Relaxed structures from a DFT study of a free-standing (111) film of 2 cation layers cut from polar orthorhombic (Pca21) Hf0.5Zr0.5O2; polar axis c, Hf and Zr in alternate planes, with 4 H2O taken up on each face and 1 × (H⁺ taken off on the positive face and H⁺ added on the negative face) per 45 Å² cell

They can include metastable forms, forms that only their symmetry keeps from distorting, and reference structures, such as a clean host or a free molecule. Many lattices were held, and may come from another functional. Learned potentials proposed many of the starting structures, and made any amorphous part.

A film (16 H, 4 Hf, 24 O and 4 Zr atoms), relaxed in r2SCAN+rVV10:
48
Lattice="7.1419 0 0 3.5415 6.3552 0 0 0 24.2" pbc="T T F"
H 2.972 5.11 6.997
H 4.887 1.745 7.178
O 3.409 4.375 7.442
H 7.866 3.2 7.522
H 2.327 3.34 7.491
H 5.87 4.905 7.541
O 5.709 1.813 7.678
O 1.542 2.709 7.734
H 5.896 2.818 7.738
H 0.578 0.484 7.896
O 6.412 4.257 8.004
O 0.995 0.145 8.699
O 8.744 5.754 8.978
O 3.684 2.554 9.282
Zr 3.447 4.716 9.542
Zr 1.862 1.746 9.802
Hf 5.264 1.283 9.865
O 6.943 2.492 9.933
Hf 7.203 4.596 9.903
O 3.329 0.253 10.413
O 9.032 3.746 10.605
O 5.168 4.518 10.669
O 6.527 0.036 11.037
O 4.576 2.009 11.823
O 1.661 1.469 11.857
O 7.293 4.69 12.136
Zr 3.428 0.408 12.552
Zr 5.361 3.751 12.644
Hf 8.758 3.34 12.794
Hf 7.161 0.288 12.899
O 3.309 4.449 12.946
O 6.886 2.372 13.203
O 5.369 5.778 13.423
O 5.182 0.163 13.751
O 2.816 1.914 14.091
H 8.577 5.686 14.276
H 2.228 1.51 14.747
H 4.175 2.56 14.723
O 8.358 4.132 14.758
O 4.936 3.197 14.894
H 7.496 3.874 15.1
O 7.418 0.788 15.259
H 6.689 1.427 15.296
H 4.462 3.913 15.364
H 9.467 4.452 15.752
H 3.548 6.353 15.787
O 3.136 4.777 16.291
H 2.992 4.516 17.203

A film (16 H, 4 Hf, 24 O and 4 Zr atoms), relaxed in r2SCAN+rVV10:
48
Lattice="7.1419 0 0 3.5415 6.3552 0 0 0 24.2" pbc="T T F"
H 2.957 5.091 6.99
H 4.866 1.752 7.167
O 3.395 4.358 7.436
H 7.856 3.181 7.516
H 2.314 3.316 7.484
H 5.879 4.9 7.532
O 5.692 1.809 7.663
O 1.529 2.685 7.724
H 5.886 2.813 7.726
H 0.579 0.463 7.883
O 6.412 4.245 7.996
O 0.983 0.129 8.693
O 8.73 5.74 8.967
O 3.667 2.535 9.274
Zr 3.433 4.7 9.534
Hf 5.253 1.268 9.846
Zr 1.845 1.732 9.799
O 6.932 2.478 9.923
Hf 7.194 4.583 9.899
O 3.312 0.238 10.414
O 9.019 3.734 10.597
O 5.163 4.491 10.649
O 6.519 0.022 11.025
O 4.601 1.981 11.792
O 1.635 1.472 11.86
O 7.285 4.673 12.149
Zr 3.419 0.408 12.549
Zr 5.342 3.732 12.614
Hf 8.736 3.319 12.804
Hf 7.12 0.286 12.896
O 3.296 4.43 12.918
O 6.86 2.373 13.274
O 5.344 5.768 13.339
O 5.162 0.166 13.765
O 2.742 1.869 14.057
H 8.585 5.7 14.313
H 3.434 2.29 14.589
O 8.451 4.129 14.821
O 4.844 3.549 14.937
H 1.391 0.682 15.111
H 4.653 4.482 15.122
H 9.327 4.119 15.223
O 0.47 0.391 15.26
H 5.608 3.267 15.519
H 7.196 1.164 15.7
H 7.595 3.372 15.709
O 6.928 2.817 16.304
H 7.037 3.114 17.21

A film (16 H, 4 Hf, 24 O and 4 Zr atoms), relaxed in r2SCAN+rVV10:
48
Lattice="7.1419 0 0 3.5415 6.3552 0 0 0 24.1" pbc="T T F"
H 9.866 5.149 7.006
H 4.926 1.726 7.051
H 2.587 3.609 7.329
O 3.292 4.406 7.257
H 7.873 2.982 7.402
H 5.834 5.002 7.491
O 5.734 1.838 7.565
H 5.872 2.855 7.631
O 1.591 2.687 7.724
H 0.523 0.516 7.827
O 6.32 4.301 7.936
O 0.957 0.124 8.597
O 8.767 5.76 8.855
O 3.735 2.613 9.181
Zr 3.464 4.73 9.503
Zr 1.88 1.777 9.643
Hf 5.279 1.297 9.762
O 6.939 2.512 9.844
Hf 7.216 4.604 9.784
O 3.345 0.277 10.27
O 9.046 3.755 10.513
O 5.177 4.567 10.598
O 6.508 0.032 10.944
O 1.657 1.467 11.733
O 4.584 2.027 11.713
O 7.303 4.702 12.02
Zr 3.429 0.419 12.423
Zr 5.377 3.761 12.555
Hf 8.768 3.34 12.68
Hf 7.176 0.296 12.8
O 3.32 4.458 12.843
O 6.899 2.382 13.104
O 5.385 5.787 13.329
O 5.183 0.178 13.631
O 2.823 1.92 13.971
H 8.577 5.702 14.156
H 2.242 1.508 14.627
H 4.179 2.559 14.611
O 8.369 4.142 14.643
O 4.939 3.195 14.792
H 7.512 3.876 14.991
O 7.412 0.782 15.151
H 6.68 1.417 15.195
H 4.462 3.907 15.267
H 9.472 4.454 15.635
H 3.549 6.343 15.677
O 3.141 4.774 16.182
H 2.985 4.519 17.094
